Relaxed structures from a DFT study of self-trapped holes (a peroxide at charge +2) in amorphous In-Ga oxide (In:Ga = 3:1)

They can include metastable forms and reference structures, such as a clean host or a free molecule. Learned potentials proposed many of the starting structures, and made any amorphous part.

A periodic cell (Ga18In54O108, charge +2), relaxed in r2SCAN:
180
Lattice="13.2593 0 0 0 13.2593 0 0 0 13.2593" pbc="T T T"
O 1.554 7.735 0.04
In 4.898 10.421 0.048
O 9.75 12.406 0.155
In 4.372 1.322 0.295
O 2.082 2.342 0.307
Ga 5.366 4.559 0.346
In 3.455 7.077 0.491
In 8.462 10.592 0.527
O 0.221 13.224 0.573
O 0.249 4.784 0.739
O 5.364 6.31 0.829
O 11.493 6.849 0.805
Ga 1.952 4.058 0.918
O 7.216 4.128 0.911
In 11.586 11.46 0.873
Ga 1.541 11.899 1.056
O 10.163 4.49 1.209
O 3.136 13.126 1.171
O 8.77 6.746 1.255
In 6.848 7.607 1.282
O 10.299 9.752 1.251
O 4.77 3.123 1.39
O 6.002 0.561 1.49
O 0.14 10.607 1.488
O 11.731 2.07 1.562
O 8.688 1.174 1.852
In 6.923 2.347 2.111
Ga 8.444 5.021 2.092
O 4.636 10.6 2.051
In 12.102 5.169 2.305
In 10.429 8.024 2.361
O 7.821 11.29 2.367
In 12.943 0.649 2.514
O 3.216 7.475 2.547
O 2.552 4.671 2.552
In 5.892 12.123 2.781
O 11.273 12.504 2.799
Ga 2.874 0.272 2.938
In 10.189 2.491 2.866
O 6.236 8.466 3.007
O 1.343 12.434 2.97
In 9.017 12.772 3.132
O 8.447 3.551 3.254
Ga 2.024 6.285 3.331
O 0.22 6.474 3.292
O 2.468 1.93 3.523
In 4.006 3.372 3.481
In 4.182 9.063 3.479
O 10.754 6.333 3.593
In 0.133 10.478 3.574
O 7.64 5.937 3.694
O 11.628 3.756 3.769
O 6.024 2.53 3.937
O 11.774 8.965 3.921
O 4.319 13.047 3.957
O 8.856 8.291 4.201
O 1.847 9.409 4.164
O 5.039 4.994 4.319
O 9.941 1.065 4.443
O 7.062 12.943 4.376
O 12.679 1.097 4.521
Ga 6.997 7.644 4.48
In 6.923 4.22 4.911
In 10.123 9.753 4.944
Ga 11.351 12.956 4.917
In 12.389 7.007 5.002
O 9.644 11.76 4.959
Ga 12.582 2.908 5.063
In 9.295 6.135 5.145
O 2.422 6.245 5.14
O 4.484 10.381 5.06
O 12.597 11.542 5.191
O 1.075 3.359 5.25
O 5.169 7.777 5.252
Ga 4.253 6.191 5.42
In 5.837 1.137 5.491
Ga 2.264 2.002 5.581
O 4.076 2.411 5.647
In 3.439 12.059 5.597
Ga 1.816 9.177 5.942
O 1.986 0.252 5.965
O 8.798 4.129 5.978
In 7.831 12.064 6.135
In 9.439 2.085 6.169
O 7.493 6.776 6.215
O 12.87 5.365 6.255
O 10.73 6.888 6.421
O 0.204 8.333 6.421
O 11.439 2.86 6.53
O 7.683 0.857 6.723
In 1.575 4.87 6.68
O 7.124 10.164 6.673
O 1.928 10.927 6.702
O 5.041 12.866 6.735
O 6.381 3.292 6.821
In 5.144 9.397 6.784
In 0.366 12.546 6.841
O 11.377 13.237 6.849
O 10.124 9.82 6.979
O 4.044 5.411 7.087
O 3.066 8.581 7.127
O 2.312 2.958 7.515
In 4.431 3.395 7.554
In 11.364 4.841 7.555
O 13.105 8.51 7.838
Ga 7.159 6.976 8.032
In 10.851 8.165 8.08
In 10.943 11.519 8.092
In 7.887 3.769 8.225
O 8.777 11.983 8.177
O 9.524 2.049 8.299
O 5.541 7.944 8.335
In 11.661 1.585 8.403
In 3.516 6.963 8.433
In 8.314 9.915 8.386
O 13.017 11.269 8.405
O 0.346 0.746 8.548
O 9.517 4.989 8.538
O 1.678 5.961 8.465
O 4.474 10.621 8.482
Ga 4.674 12.486 8.472
In 2.328 10.249 8.656
O 8.599 7.868 8.868
In 8.101 0.667 8.951
O 6.784 5.429 8.985
O 12.081 3.535 9.073
O 3.019 12.901 9.123
In 2.18 1.628 9.218
O 11.649 6.525 9.173
O 4.276 2.514 9.447
O 6.015 -0.001 9.517
In 0.379 7.111 9.533
O 10.596 9.79 9.464
O 7.199 2.516 9.845
O 11.191 13.037 9.759
O 2.835 8.529 9.902
O 4.115 5.902 10.133
O 7.001 9.943 10.056
In 13.197 12.32 10.219
In 10.069 5.731 10.348
In 4.98 8.98 10.349
O 1.559 10.847 10.492
Ga 5.511 1.656 10.555
Ga 5.893 5.754 10.575
O 1.67 3.047 10.654
In 13.002 3.883 10.824
In 6.66 11.784 10.949
O 8.318 13.08 10.915
In 2.796 4.672 11.004
O 0.847 5.675 11.116
O 6.319 7.447 11.06
O 1.273 0.307 11.246
O 13.091 8.289 11.253
In 8.087 8.479 11.289
O 4.713 10.984 11.256
In 10.127 12.175 11.341
In 2.985 12.312 11.284
In 11.223 9.265 11.404
O 4.148 0.747 11.596
O 9.973 7.495 11.687
O 5.773 4.38 11.783
O 9.274 10.203 11.783
In 7.708 3.406 11.891
O 11.377 4.932 11.929
O 8.689 5.256 11.857
In 1.889 9.237 11.898
O 11.983 11.227 11.922
O 12.553 2.223 12
O 6.391 1.754 12.308
O 9.231 2.115 12.424
O 4.04 8.671 12.467
Ga 0.788 1.376 12.673
In 13.188 6.573 12.822
O 2.516 11 13.011
O 6.79 11.841 13.011
In 10.965 2.956 13.089
O 3.215 4.994 13.056
Ga 10.002 6.018 13.126
In 7.966 0.478 13.156
O 7.04 9.116 13.179

A periodic cell (Ga18In54O108, charge +2), relaxed in HSE06:
180
Lattice="13.2593 0 0 0 13.2593 0 0 0 13.2593" pbc="T T T"
In 4.752 10.506 0.068
O 9.756 12.388 0.14
In 4.371 1.336 0.3
O 2.076 2.368 0.295
Ga 5.398 4.569 0.352
In 3.451 7.095 0.514
In 8.454 10.594 0.525
O 0.226 13.239 0.565
O 0.258 4.823 0.763
O 5.358 6.317 0.829
O 11.497 6.857 0.791
Ga 1.954 4.077 0.922
O 7.22 4.116 0.927
In 11.558 11.409 0.87
Ga 1.522 11.92 1.056
O 10.181 4.497 1.204
O 3.139 13.135 1.167
O 8.769 6.729 1.261
In 6.852 7.604 1.269
O 10.268 9.748 1.291
O 4.763 3.142 1.373
O 5.972 0.584 1.506
O 0.125 10.629 1.506
O 11.693 2.042 1.555
O 8.675 1.153 1.85
In 6.934 2.339 2.113
Ga 8.459 5.007 2.089
O 4.662 10.598 2.074
In 12.105 5.184 2.313
In 10.422 8.012 2.363
O 7.814 11.313 2.355
In 12.894 0.612 2.491
O 2.564 4.68 2.556
O 3.187 7.498 2.56
In 5.899 12.146 2.771
O 11.248 12.482 2.782
Ga 2.871 0.277 2.935
In 10.192 2.477 2.878
O 6.224 8.419 3.002
O 1.333 12.461 2.951
In 9.021 12.764 3.13
O 8.462 3.535 3.24
O 0.221 6.461 3.333
Ga 2.026 6.278 3.356
O 2.523 1.944 3.534
In 4.031 3.389 3.469
In 4.202 9.053 3.493
O 10.757 6.336 3.592
In 0.116 10.466 3.582
O 11.644 3.745 3.745
O 7.652 5.91 3.699
O 6.035 2.532 3.936
O 11.748 8.967 3.93
O 4.304 13.017 3.949
O 8.842 8.28 4.201
O 1.802 9.412 4.203
O 5.051 4.984 4.348
O 7.053 12.935 4.383
O 9.928 1.058 4.451
O 12.649 1.091 4.482
Ga 6.992 7.613 4.475
In 6.933 4.208 4.917
In 10.094 9.74 4.941
O 9.641 11.749 4.95
Ga 11.348 12.951 4.922
Ga 12.577 2.887 5.047
In 12.382 7.007 5.021
In 9.291 6.125 5.135
O 4.424 10.354 5.087
O 2.441 6.2 5.157
O 12.614 11.561 5.178
O 1.059 3.337 5.279
O 5.167 7.775 5.257
Ga 4.267 6.181 5.448
In 5.839 1.13 5.482
Ga 2.285 2.005 5.563
In 3.436 12.067 5.604
O 4.096 2.406 5.664
O 1.977 0.258 5.951
O 8.808 4.12 5.96
Ga 1.794 9.207 5.98
In 7.849 12.076 6.133
In 9.431 2.085 6.172
O 7.486 6.759 6.205
O 12.865 5.381 6.295
O 10.713 6.87 6.406
O 0.186 8.336 6.438
O 11.433 2.85 6.514
O 7.677 0.856 6.721
In 1.56 4.867 6.693
O 7.109 10.202 6.684
O 1.937 10.948 6.742
O 5.016 12.896 6.728
O 6.395 3.318 6.829
In 5.146 9.404 6.788
In 0.37 12.543 6.844
O 11.387 13.222 6.848
O 10.107 9.821 6.967
O 4.084 5.433 7.123
O 3.05 8.604 7.162
O 2.331 2.995 7.514
In 4.443 3.407 7.548
In 11.351 4.812 7.554
O 13.038 8.472 7.813
Ga 7.145 6.979 8.017
In 10.791 8.147 8.059
In 10.941 11.505 8.088
In 7.877 3.768 8.238
O 8.786 11.983 8.169
O 9.534 2.017 8.286
O 5.545 7.959 8.33
In 11.665 1.567 8.386
In 8.294 9.931 8.386
O 12.996 11.284 8.4
O 0.357 0.754 8.538
O 1.679 6.01 8.455
In 3.525 6.98 8.452
O 4.515 10.66 8.469
Ga 4.692 12.522 8.468
O 9.523 4.942 8.558
In 2.421 10.265 8.671
O 8.586 7.888 8.816
In 8.116 0.658 8.958
O 6.798 5.442 8.993
O 12.089 3.51 9.059
O 3.039 12.93 9.128
In 2.189 1.654 9.189
O 11.603 6.515 9.156
O 4.306 2.461 9.399
O 10.584 9.775 9.44
In 0.314 7.088 9.496
O 6.036 13.249 9.531
O 7.219 2.511 9.846
O 11.201 13.021 9.768
O 2.934 8.567 9.933
O 4.11 5.882 10.132
O 7.015 9.95 10.082
In 13.201 12.317 10.204
In 10.069 5.701 10.357
In 5.021 8.986 10.394
O 1.582 10.852 10.471
Ga 5.52 1.646 10.552
O 1.682 3.077 10.615
Ga 5.888 5.757 10.572
In 12.994 3.861 10.81
O 8.335 13.057 10.907
In 2.748 4.725 11.022
In 6.661 11.784 10.973
O 0.798 5.67 11.097
O 6.336 7.447 11.05
O 1.257 0.302 11.246
O 13.094 8.279 11.212
In 8.105 8.479 11.31
O 4.706 11.003 11.271
In 10.138 12.148 11.337
In 2.979 12.345 11.258
In 11.231 9.251 11.356
O 4.158 0.752 11.613
O 9.977 7.48 11.662
O 5.798 4.395 11.793
O 9.307 10.19 11.785
In 7.713 3.396 11.886
O 11.373 4.908 11.92
O 8.703 5.234 11.864
In 1.909 9.238 11.863
O 11.984 11.195 11.921
O 12.565 2.247 12.023
O 6.411 1.745 12.298
O 9.232 2.121 12.435
O 4.056 8.698 12.52
Ga 0.793 1.381 12.674
In 13.194 6.58 12.817
O 2.504 11.017 13.004
O 6.797 11.854 13.02
In 7.993 0.475 13.142
In 10.961 2.956 13.093
O 3.18 5.036 13.053
Ga 10.008 6.01 13.125
O 1.565 7.742 13.245
O 7.136 9.072 13.173

A periodic cell (Ga18In54O108, charge +1, net moment 1 μB), relaxed in r2SCAN:
180
Lattice="13.2593 0 0 0 13.2593 0 0 0 13.2593" pbc="T T T"
In 4.908 10.451 0.05
O 1.581 7.728 0.104
O 9.759 12.425 0.146
In 4.373 1.306 0.318
O 2.095 2.339 0.293
Ga 5.375 4.558 0.366
O 0.228 0.002 0.546
In 3.484 7.076 0.513
In 8.471 10.618 0.498
O 0.256 4.757 0.76
O 11.479 6.829 0.83
Ga 1.968 4.05 0.925
O 7.229 4.14 0.914
O 5.383 6.307 0.867
In 11.581 11.456 0.867
Ga 1.54 11.941 1.038
O 10.155 4.492 1.188
O 8.768 6.747 1.248
O 10.294 9.745 1.188
O 3.141 13.124 1.212
In 6.855 7.626 1.305
O 4.798 3.109 1.416
O 5.997 0.545 1.514
O 11.708 2.074 1.534
O 0.151 10.632 1.461
O 8.675 1.167 1.855
In 6.921 2.352 2.109
Ga 8.453 5.039 2.1
O 4.642 10.586 2.058
In 12.084 5.166 2.3
In 10.413 8.022 2.335
O 7.821 11.294 2.349
In 12.923 0.665 2.486
O 2.577 4.641 2.562
O 3.243 7.457 2.581
In 5.883 12.101 2.807
O 11.258 12.513 2.79
In 10.183 2.491 2.853
Ga 2.866 0.251 2.983
O 6.247 8.466 3.04
O 1.31 12.456 2.961
O 8.449 3.559 3.246
O 0.245 6.471 3.234
In 8.986 12.774 3.16
Ga 2.045 6.254 3.327
In 4.036 3.348 3.507
In 4.185 9.064 3.514
O 2.503 1.922 3.557
O 10.759 6.342 3.604
In 0.163 10.495 3.559
O 11.641 3.744 3.752
O 7.675 5.944 3.751
O 11.77 9.015 3.809
O 6.056 2.495 3.964
O 4.305 12.997 3.991
O 8.871 8.306 4.213
O 1.93 9.513 4.178
O 5.062 4.966 4.345
O 9.926 1.076 4.43
O 7.052 12.883 4.417
O 12.67 1.115 4.495
Ga 7.017 7.643 4.513
In 6.958 4.199 4.923
In 12.429 7.01 4.943
In 10.163 9.769 4.916
Ga 11.349 12.977 4.893
O 9.628 11.763 4.976
Ga 12.593 2.925 5.068
O 2.424 6.211 5.137
O 4.612 10.369 5.082
In 9.338 6.186 5.22
O 12.59 11.562 5.17
O 1.097 3.317 5.287
O 5.195 7.738 5.28
Ga 4.253 6.168 5.43
In 5.854 1.096 5.522
Ga 2.299 1.97 5.621
In 3.452 11.974 5.631
O 4.115 2.372 5.694
O 2.01 0.208 5.946
Ga 1.707 9.128 5.944
O 8.816 4.131 5.988
In 9.47 2.073 6.184
O 12.904 5.355 6.194
O 0 8.489 6.239
In 7.797 11.978 6.187
O 7.544 6.821 6.286
O 10.816 6.983 6.434
O 11.444 2.899 6.527
O 7.71 0.807 6.736
In 1.587 4.835 6.704
O 1.912 10.89 6.718
O 11.343 0.051 6.812
In 5.165 9.351 6.821
O 7.205 10.045 6.761
In 0.379 12.521 6.819
O 5.079 12.79 6.754
O 6.412 3.274 6.851
O 10.268 9.845 6.948
O 4.021 5.372 7.088
O 3.031 8.507 7.075
O 2.347 2.912 7.533
In 4.466 3.38 7.603
In 11.433 4.94 7.571
In 11.602 8.462 7.842
Ga 7.131 6.95 8.091
In 10.876 11.646 8.071
In 7.937 3.764 8.239
O 8.752 11.921 8.223
O 9.538 2.044 8.313
In 11.7 1.643 8.382
In 3.477 6.918 8.448
O 5.499 7.886 8.358
In 8.526 9.748 8.422
O 12.913 11.288 8.361
O 0.349 0.721 8.516
O 9.585 4.961 8.536
O 1.661 5.87 8.512
O 0.396 8.74 8.502
O 4.409 10.565 8.49
Ga 4.664 12.424 8.489
In 2.224 10.054 8.649
In 8.089 0.664 8.943
O 12.243 3.576 8.996
O 6.78 5.381 9.012
O 11.729 6.664 9.093
O 8.504 7.728 9.124
O 3.044 12.944 9.131
In 2.16 1.62 9.236
O 10.65 9.73 9.391
O 4.264 2.589 9.544
O 6.002 13.246 9.522
In 0.461 7.027 9.727
O 7.198 2.502 9.844
O 11.194 13.091 9.759
O 2.891 8.456 9.974
O 7.008 9.917 9.998
O 4.109 5.815 10.111
In 9.95 6.076 10.186
In 13.19 12.296 10.193
In 4.97 8.987 10.341
O 1.554 10.821 10.477
Ga 5.51 1.643 10.58
Ga 5.877 5.752 10.59
O 1.628 2.997 10.703
In 12.975 3.93 10.834
In 6.71 11.745 10.911
O 8.316 13.108 10.914
In 2.874 4.537 11.029
O 6.243 7.442 11.126
O 1.263 0.289 11.221
O 0.93 5.628 11.235
O 4.736 10.985 11.249
In 2.99 12.296 11.241
In 8.027 8.486 11.308
In 10.134 12.224 11.338
O 13.068 8.271 11.412
In 11.211 9.285 11.371
O 4.147 0.732 11.621
O 9.952 7.565 11.746
O 9.249 10.251 11.713
O 5.777 4.381 11.804
O 8.702 5.303 11.766
In 7.726 3.441 11.863
O 11.378 5.011 11.895
O 11.977 11.243 11.893
O 12.536 2.24 11.976
In 1.89 9.242 11.955
O 6.394 1.777 12.324
O 9.224 2.136 12.425
O 4.033 8.7 12.526
Ga 0.796 1.405 12.62
In 13.198 6.579 12.896
O 2.519 11.035 12.998
O 6.798 11.853 12.982
In 7.957 0.494 13.149
In 10.961 2.989 13.065
O 3.262 4.967 13.079
Ga 10.019 6.002 13.058
O 7.043 9.133 13.194

A periodic cell (Ga18In54O108, charge +1, net moment 1 μB), relaxed in HSE06:
180
Lattice="13.2593 0 0 0 13.2593 0 0 0 13.2593" pbc="T T T"
In 4.921 10.442 0.047
O 1.587 7.738 0.066
O 9.762 12.407 0.123
In 4.378 1.312 0.322
O 2.085 2.375 0.273
Ga 5.401 4.57 0.374
O 0.233 0.016 0.546
In 3.478 7.093 0.533
In 8.466 10.616 0.485
O 0.256 4.8 0.782
O 11.476 6.838 0.824
Ga 1.96 4.072 0.929
O 7.228 4.133 0.939
O 5.379 6.319 0.865
In 11.554 11.408 0.862
Ga 1.532 11.958 1.04
O 10.166 4.505 1.183
O 10.263 9.735 1.209
O 3.13 13.155 1.215
O 8.76 6.739 1.259
In 6.859 7.628 1.293
O 4.795 3.121 1.399
O 5.977 0.563 1.524
O 11.668 2.048 1.531
O 0.132 10.658 1.481
O 8.664 1.15 1.853
In 6.931 2.343 2.113
Ga 8.461 5.029 2.105
O 4.677 10.575 2.051
In 12.084 5.184 2.312
In 10.416 8.018 2.343
O 7.815 11.314 2.324
In 12.875 0.626 2.466
O 2.583 4.65 2.564
O 3.22 7.474 2.591
In 5.885 12.115 2.785
O 11.227 12.492 2.771
In 10.187 2.477 2.873
O 1.304 12.478 2.949
Ga 2.859 0.262 2.987
O 6.238 8.424 3.036
O 8.464 3.544 3.238
In 8.989 12.763 3.151
Ga 2.044 6.25 3.349
O 0.245 6.464 3.271
In 4.06 3.366 3.488
In 4.198 9.058 3.511
O 2.564 1.937 3.586
O 10.763 6.35 3.609
In 0.148 10.488 3.565
O 11.656 3.736 3.731
O 7.682 5.92 3.764
O 11.744 9.026 3.811
O 6.065 2.493 3.965
O 4.292 12.965 3.982
O 8.86 8.3 4.216
O 1.885 9.508 4.206
O 9.907 1.067 4.443
O 5.07 4.949 4.374
O 7.043 12.862 4.412
O 12.634 1.113 4.457
Ga 7.012 7.618 4.513
In 6.968 4.184 4.934
In 10.142 9.759 4.913
Ga 11.343 12.973 4.901
In 12.431 7.007 4.968
O 9.625 11.753 4.964
Ga 12.592 2.91 5.055
O 2.438 6.173 5.149
O 4.559 10.342 5.093
In 9.332 6.188 5.214
O 12.605 11.582 5.159
O 1.088 3.292 5.311
O 5.194 7.729 5.284
In 5.836 1.056 5.492
Ga 4.263 6.157 5.453
Ga 2.327 1.974 5.628
In 3.436 11.969 5.63
O 4.149 2.343 5.732
O 2.004 0.211 5.936
O 8.835 4.134 5.972
Ga 1.672 9.135 5.972
In 9.454 2.087 6.181
O 12.898 5.346 6.216
In 7.817 11.992 6.179
O 7.548 6.827 6.286
O 13.249 8.449 6.29
O 10.807 6.959 6.428
O 11.44 2.884 6.514
O 7.687 0.81 6.727
In 1.577 4.83 6.713
O 1.91 10.897 6.74
O 5.046 12.786 6.748
O 11.365 0.032 6.816
In 5.16 9.354 6.816
O 7.187 10.085 6.765
In 0.383 12.527 6.822
O 6.435 3.337 6.87
O 10.266 9.841 6.937
O 4.035 5.381 7.114
O 3.012 8.518 7.097
O 2.366 2.937 7.527
In 4.486 3.386 7.598
In 11.418 4.914 7.564
In 11.574 8.438 7.823
Ga 7.131 6.964 8.089
In 10.895 11.631 8.075
O 8.778 11.928 8.201
O 9.542 2.022 8.291
In 7.934 3.779 8.261
O 5.495 7.898 8.346
In 11.704 1.629 8.361
In 8.514 9.769 8.403
O 12.925 11.314 8.367
O 0.361 0.742 8.51
O 1.651 5.912 8.499
In 3.477 6.927 8.457
O 0.375 8.77 8.545
O 4.422 10.575 8.49
Ga 4.665 12.436 8.487
O 9.59 4.948 8.557
In 2.263 10.065 8.657
In 8.097 0.659 8.934
O 12.209 3.561 9.002
O 6.798 5.406 9.033
O 11.716 6.657 9.077
O 8.49 7.771 9.1
In 2.18 1.636 9.214
O 3.056 12.957 9.152
O 10.66 9.726 9.367
O 4.297 2.523 9.49
O 6.017 13.233 9.52
In 0.424 7.011 9.719
O 7.221 2.499 9.842
O 11.211 13.073 9.768
O 2.932 8.478 9.982
O 7.018 9.943 10.001
O 4.1 5.791 10.103
In 9.993 6.014 10.224
In 13.203 12.302 10.191
In 4.995 9.015 10.318
O 1.572 10.824 10.474
Ga 5.52 1.625 10.573
Ga 5.866 5.767 10.592
O 1.643 3.033 10.651
In 12.97 3.909 10.821
In 6.712 11.756 10.918
O 8.336 13.091 10.892
In 2.821 4.598 11.058
O 6.239 7.465 11.104
O 1.259 0.291 11.228
O 0.886 5.624 11.23
In 8.035 8.485 11.278
In 11.211 9.266 11.334
O 4.742 10.987 11.264
In 10.141 12.193 11.325
In 2.991 12.309 11.25
O 13.055 8.252 11.395
O 4.166 0.725 11.639
O 9.945 7.55 11.722
O 9.262 10.228 11.708
O 5.8 4.405 11.817
O 8.711 5.281 11.78
In 7.726 3.433 11.853
O 11.366 5.002 11.872
In 1.924 9.254 11.947
O 11.968 11.212 11.893
O 12.55 2.272 12.008
O 6.416 1.768 12.309
O 9.224 2.148 12.434
Ga 0.797 1.406 12.631
O 4.034 8.707 12.557
In 13.198 6.599 12.899
O 2.508 11.053 12.999
O 6.817 11.866 12.976
In 7.988 0.496 13.132
In 10.954 2.99 13.075
O 3.235 5.006 13.083
Ga 10.014 6 13.069
O 7.059 9.125 13.187

A periodic cell (Ga18In54O108, charge +1, net moment 1 μB), relaxed in HSE06:
180
Lattice="13.2593 0 0 0 13.2593 0 0 0 13.2593" pbc="T T T"
O 1.589 7.737 0.065
In 4.871 10.469 0.051
O 9.76 12.405 0.124
In 4.377 1.314 0.323
O 2.087 2.374 0.274
Ga 5.402 4.57 0.374
O 0.236 0.016 0.546
In 3.481 7.094 0.534
In 8.463 10.615 0.485
O 0.258 4.799 0.783
O 11.478 6.837 0.824
Ga 1.962 4.071 0.931
O 7.229 4.132 0.937
O 5.38 6.319 0.866
In 11.553 11.407 0.863
Ga 1.532 11.958 1.041
O 10.167 4.503 1.182
O 10.263 9.735 1.207
O 3.134 13.151 1.214
O 8.762 6.737 1.26
In 6.86 7.63 1.291
O 4.795 3.122 1.401
O 5.975 0.564 1.526
O 11.667 2.046 1.531
O 0.134 10.659 1.479
O 8.664 1.15 1.853
In 6.931 2.343 2.113
Ga 8.462 5.029 2.104
O 4.674 10.576 2.059
In 12.084 5.184 2.312
In 10.415 8.017 2.341
O 7.816 11.314 2.325
In 12.875 0.626 2.467
O 2.584 4.649 2.566
O 3.219 7.474 2.591
In 5.888 12.115 2.788
O 11.229 12.491 2.771
In 10.187 2.477 2.872
O 1.305 12.477 2.949
Ga 2.862 0.26 2.987
O 6.237 8.423 3.036
O 8.464 3.545 3.237
In 8.99 12.763 3.151
Ga 2.044 6.25 3.349
O 0.245 6.463 3.271
In 4.061 3.365 3.49
In 4.198 9.056 3.516
O 2.564 1.935 3.583
O 10.764 6.351 3.609
In 0.148 10.487 3.565
O 11.656 3.735 3.73
O 7.682 5.92 3.764
O 11.743 9.027 3.807
O 6.066 2.493 3.965
O 4.293 12.964 3.983
O 8.86 8.3 4.215
O 1.884 9.507 4.208
O 9.908 1.067 4.442
O 5.071 4.949 4.375
O 7.045 12.863 4.415
O 12.635 1.113 4.457
Ga 7.012 7.618 4.512
In 6.969 4.184 4.934
In 10.142 9.759 4.912
Ga 11.344 12.973 4.901
In 12.431 7.008 4.967
O 9.626 11.753 4.964
Ga 12.591 2.91 5.055
O 2.439 6.172 5.15
O 4.559 10.342 5.096
In 9.332 6.188 5.213
O 12.605 11.582 5.159
O 1.088 3.292 5.31
O 5.193 7.73 5.285
In 5.838 1.059 5.495
Ga 4.263 6.156 5.454
Ga 2.326 1.974 5.624
In 3.436 11.969 5.631
O 4.147 2.345 5.729
O 2.004 0.211 5.937
O 8.834 4.132 5.973
Ga 1.668 9.135 5.974
In 9.455 2.084 6.181
O 12.897 5.344 6.213
In 7.819 11.99 6.181
O 7.547 6.826 6.286
O 13.247 8.445 6.291
O 10.806 6.957 6.427
O 11.44 2.883 6.514
O 7.689 0.808 6.729
In 1.575 4.83 6.712
O 1.909 10.897 6.741
O 5.047 12.789 6.749
O 11.363 0.032 6.817
In 5.161 9.354 6.819
O 7.188 10.084 6.768
In 0.383 12.527 6.822
O 6.435 3.332 6.868
O 10.265 9.841 6.936
O 4.038 5.383 7.116
O 3.009 8.519 7.1
O 2.365 2.94 7.526
In 4.485 3.386 7.596
In 11.417 4.914 7.563
In 11.577 8.439 7.818
Ga 7.13 6.962 8.09
In 10.893 11.631 8.074
O 8.778 11.926 8.204
O 9.542 2.021 8.293
In 7.934 3.776 8.26
O 5.495 7.897 8.348
In 11.703 1.63 8.362
In 8.515 9.767 8.407
O 12.923 11.315 8.367
O 0.36 0.743 8.51
O 1.649 5.916 8.496
In 3.477 6.927 8.458
O 4.424 10.578 8.489
Ga 4.667 12.439 8.487
O 9.59 4.947 8.556
O 0.377 8.776 8.558
In 2.272 10.068 8.658
In 8.098 0.658 8.937
O 12.21 3.561 9.001
O 6.796 5.403 9.031
O 11.716 6.658 9.075
O 8.491 7.768 9.102
O 3.055 12.959 9.147
In 2.179 1.639 9.211
O 10.663 9.722 9.365
O 4.297 2.521 9.488
O 6.017 13.232 9.523
In 0.421 7.008 9.721
O 7.221 2.498 9.843
O 11.209 13.074 9.768
O 2.935 8.479 9.985
O 7.016 9.939 10.004
O 4.098 5.789 10.102
In 9.989 6.018 10.22
In 13.2 12.303 10.192
In 4.997 9.011 10.328
O 1.572 10.825 10.475
Ga 5.52 1.625 10.574
Ga 5.865 5.763 10.591
O 1.643 3.032 10.652
In 12.968 3.908 10.822
In 6.71 11.752 10.922
O 8.334 13.09 10.895
In 2.822 4.596 11.061
O 6.24 7.459 11.104
O 1.257 0.291 11.228
O 0.887 5.623 11.231
In 2.989 12.315 11.242
In 8.036 8.482 11.283
In 11.211 9.268 11.334
O 4.737 10.991 11.262
In 10.14 12.193 11.327
O 13.057 8.253 11.395
O 4.164 0.727 11.639
O 9.949 7.549 11.721
O 9.266 10.23 11.703
O 5.799 4.402 11.817
O 8.711 5.282 11.779
In 7.726 3.433 11.854
O 11.366 5 11.872
In 1.922 9.251 11.941
O 11.969 11.214 11.893
O 12.55 2.271 12.009
O 6.415 1.768 12.31
O 9.224 2.146 12.434
Ga 0.799 1.407 12.631
O 4.036 8.71 12.558
In 13.2 6.598 12.901
O 2.516 11.051 13.001
O 6.81 11.865 12.979
In 7.986 0.495 13.133
In 10.954 2.988 13.075
O 3.236 5.006 13.085
Ga 10.016 5.999 13.067
O 7.079 9.114 13.181
